Relaxed crystal structures

Y3Te2Se (P-3m1), relaxed in r2SCAN:
{"group": "P-3m1", "cell": {"a": 4.258, "c": 10.489}, "sites": [["Se", "1a", 0, 0, 0], ["Y", "2d", "1/3", "2/3", 0.1428], ["Te", "2d", "1/3", "2/3", 0.676], ["Y", "1b", 0, 0, 0.5]]}

Sc3Te2Se (R-3m), relaxed in r2SCAN:
{"group": "R-3m", "cell": {"a": 3.983, "c": 30.832}, "sites": [["Sc", "3a", 0, 0, 0], ["Sc", "6c", 0, 0, 0.1199], ["Te", "6c", 0, 0, 0.2745], ["Se", "3b", 0, 0, 0.5]]}

Lu3As2Se (Immm), relaxed in r2SCAN:
{"group": "Immm", "cell": {"a": 4.001, "b": 5.644, "c": 12.011}, "sites": [["Lu", "2a", 0, 0, 0], ["Lu", "4i", 0, 0, 0.3261], ["As", "4j", 0.5, 0, 0.1646], ["Se", "2d", 0.5, 0, 0.5]]}
